Relaxed structures: GaN/In0.25Al0.75N on ZnO(10−10)

Each layer is strained to the substrate's lattice, and an alloy is one quasirandom cell.

Bulk In0.25Al0.75N, strained in its (10-10) plane (12 Al, 4 In and 16 N atoms), relaxed in r2SCAN+rVV10:
32
Lattice="10.428 0 0 0 6.456 0 0 -3.228 5.5279" pbc="T T T"
N 5.841 1.498 0.845
Al 3.899 1.597 0.896
Al 9.125 1.618 0.903
N 0.578 1.744 0.854
N 0.632 4.71 0.871
Al 9.187 4.821 0.918
Al 3.852 4.859 0.916
N 5.735 4.979 0.989
N 3.366 0.015 1.711
In 1.266 0.013 1.833
Al 6.541 -0.007 1.808
N 8.523 -0.014 1.814
Al 1.284 3.218 1.822
N 3.251 3.217 1.826
N 8.652 3.227 1.849
In 6.503 3.24 1.852
N 6.078 -0.12 3.622
In 3.937 -0.019 3.723
Al 9.117 -0.028 3.695
N 0.697 3.233 3.683
Al 3.778 3.246 3.714
Al 9.217 3.235 3.683
N 0.6 -0.018 3.835
N 5.671 3.388 3.774
N 8.49 -1.654 4.598
Al 1.246 -1.616 4.627
Al 6.543 -1.641 4.606
Al 1.24 1.605 4.62
N 8.706 1.626 4.594
In 6.57 1.677 4.603
N 3.136 -1.723 4.692
N 3.159 1.723 4.673

A superlattice of the two layers (24 Al, 32 Ga, 8 In and 64 N atoms), relaxed in r2SCAN:
128
Lattice="10.428 0 0 0 6.456 0 0 0 21.9995" pbc="T T T"
N 0.638 1.594 0.885
Ga 3.895 1.591 0.906
N 5.888 1.637 0.868
Ga 9.106 1.604 0.865
Ga 9.167 4.847 0.892
N 0.688 4.858 0.901
Ga 3.843 4.87 0.944
N 5.793 4.845 1.083
Ga 1.294 0.012 1.826
Ga 1.289 3.215 1.793
N 3.251 3.214 1.805
N 8.474 3.231 1.777
N 8.464 6.451 1.789
N 3.251 0.021 1.861
Ga 6.494 0.028 1.852
Ga 6.501 3.218 1.855
Ga 9.113 0.001 3.643
N 0.652 3.227 3.641
Ga 9.119 3.228 3.636
N 0.644 0.002 3.658
Ga 3.905 0.008 3.681
N 5.868 0.019 3.69
Ga 3.899 3.225 3.652
N 5.864 3.217 3.686
Ga 1.296 4.843 4.548
N 8.475 4.841 4.549
Ga 1.294 1.614 4.554
N 3.255 1.621 4.567
Ga 6.516 1.621 4.584
N 8.478 1.617 4.552
N 3.26 4.84 4.558
Ga 6.511 4.842 4.561
N 0.655 1.61 6.393
Ga 3.905 1.615 6.403
N 5.869 1.619 6.41
Ga 9.124 1.615 6.401
N 0.655 4.846 6.39
Ga 3.906 4.844 6.399
N 5.871 4.841 6.399
Ga 9.121 4.842 6.399
Ga 1.297 0 7.304
N 3.26 0.001 7.305
Ga 6.518 0.002 7.284
N 8.485 0 7.316
Ga 1.301 3.228 7.278
N 3.264 3.23 7.295
Ga 6.515 3.229 7.303
N 8.477 3.228 7.31
N 5.869 0.006 9.099
N 0.652 3.225 9.098
Ga 3.909 3.228 9.132
N 5.879 3.225 9.146
N 0.664 0.001 9.158
Ga 3.901 0.001 9.15
Ga 9.124 0.001 9.172
Ga 9.119 3.225 9.159
Ga 1.303 1.643 10.031
Ga 6.515 1.592 10.029
Ga 1.3 4.811 10.025
Ga 6.518 4.865 10.002
N 3.276 1.63 10.063
N 8.486 1.617 10.11
N 3.269 4.827 10.054
N 8.488 4.837 10.103
N 5.818 1.481 11.847
Al 3.914 1.621 11.843
N 0.592 1.761 11.838
N 0.591 4.69 11.83
Al 3.912 4.835 11.829
N 5.808 4.98 11.788
Al 9.138 1.631 11.899
Al 9.14 4.818 11.89
N 3.369 6.454 12.589
Al 6.562 6.43 12.722
Al 1.295 3.228 12.789
N 3.264 3.23 12.773
N 8.649 3.227 12.83
In 6.51 3.256 12.761
N 8.535 6.449 12.781
In 1.265 6.451 12.764
N 6.07 6.31 14.533
N 0.702 3.235 14.64
Al 9.218 3.236 14.643
In 3.93 6.431 14.624
Al 9.128 6.428 14.646
Al 3.792 3.248 14.654
N 5.684 3.385 14.696
N 0.614 6.437 14.778
N 8.704 1.623 15.535
In 6.565 1.656 15.522
Al 6.548 4.809 15.542
N 8.494 4.806 15.541
Al 1.25 1.607 15.563
N 3.172 1.716 15.597
N 3.144 4.736 15.623
Al 1.255 4.839 15.575
N 0.636 1.487 17.34
N 5.843 4.729 17.309
N 0.584 4.966 17.329
Al 3.858 1.629 17.372
Al 9.186 1.594 17.375
N 5.743 1.741 17.45
Al 3.903 4.823 17.355
Al 9.127 4.847 17.363
N 3.362 3.24 18.167
In 6.499 0.007 18.344
N 8.646 0 18.287
In 1.262 3.239 18.326
Al 6.542 3.221 18.266
N 8.527 3.215 18.263
Al 1.29 6.446 18.281
N 3.26 6.444 18.282
N 0.689 0.006 20.128
Al 9.211 0.008 20.105
N 6.067 3.116 20.077
Al 9.113 3.203 20.135
Al 3.789 0.018 20.162
In 3.933 3.209 20.184
N 5.676 0.15 20.289
N 0.596 3.212 20.35
N 8.477 1.573 20.981
N 8.687 4.861 20.982
N 3.122 1.491 21.116
Al 1.242 1.582 21.096
Al 6.545 1.611 21.075
Al 1.24 4.865 21.091
In 6.561 4.88 21.125
N 3.153 4.964 21.106
